Relaxed point defects in Li3SiS (R-3m)

Each is one defect in a periodic cell, named by the atoms that it adds and removes. Nearby atoms may have rearranged, and its site needn't be the most stable one. Unless it was free, the lattice is the bulk crystal's, which may come from another functional.

One S vacancy (Li42S13Si14), relaxed in r2SCAN:
69
Lattice="9.8735 3.4203 0 -1.9747 -10.2609 0 -5.9241 -21.6619 -11.7406" pbc="T T T"
Si -3.947 -29.642 -11.256
Si -5.924 -26.226 -11.256
Si -1.979 -26.221 -11.256
Si 1.974 -26.209 -11.258
Si -3.94 -22.807 -11.258
Si 0 -22.803 -11.259
Si 1.964 -19.388 -11.259
Li 3.948 -18.241 -10.069
Li -3.954 -25.077 -9.96
Li 0.002 -25.087 -9.961
Li -1.98 -21.664 -9.962
Li 1.976 -21.657 -9.961
Li -3.952 -18.249 -9.96
Li 0.007 -18.242 -9.96
Li -3.977 -22.787 -8.391
Li 0 -22.802 -8.376
Li -1.973 -19.385 -8.375
Li 2.002 -19.366 -8.391
Li -3.953 -15.962 -8.374
Li 0.001 -15.959 -8.374
Li 3.949 -15.992 -8.39
S -1.99 -21.663 -7.524
S -3.954 -18.258 -7.524
S 0.017 -18.238 -7.524
S -1.986 -14.809 -7.524
S 1.983 -14.835 -7.523
S 3.956 -11.387 -7.523
Li -3.97 -20.535 -6.688
Li 0.001 -20.517 -6.699
Li -1.975 -17.102 -6.695
Li 1.996 -17.112 -6.686
Li -0.005 -13.682 -6.699
Li 3.953 -13.685 -6.699
Li 5.923 -10.236 -6.687
Li -3.95 -18.245 -5.051
Li -1.977 -14.818 -5.05
Li 1.976 -14.825 -5.051
Li -0.004 -11.401 -5.052
Li 3.951 -11.398 -5.051
Li 1.978 -7.979 -5.05
Li 5.924 -7.98 -4.989
S -1.975 -17.101 -4.218
S 0.001 -13.683 -4.216
S 3.951 -13.68 -4.219
S -1.978 -10.263 -4.216
S 1.97 -10.261 -4.218
S 5.924 -10.256 -4.218
S 3.953 -6.842 -4.215
Li -1.969 -12.543 -3.36
Li 1.977 -12.542 -3.365
Li 5.925 -12.537 -3.365
Li -0.003 -9.12 -3.364
Li 3.941 -9.125 -3.361
Li 1.975 -5.701 -3.361
Li 5.924 -5.695 -3.36
Li -1.978 -10.263 -1.772
Li 1.965 -10.267 -1.776
Li 5.922 -10.25 -1.775
Li -0.002 -6.839 -1.772
Li 3.953 -6.844 -1.769
Li 1.979 -3.42 -1.771
Li 5.931 -3.418 -1.776
Si -0.002 -9.12 -0.473
Si 1.975 -5.701 -0.484
Si 5.924 -5.699 -0.473
Si 0.001 -2.281 -0.473
Si 3.955 -2.283 -0.487
Si 7.899 -2.272 -0.488
Si 5.917 1.135 -0.487
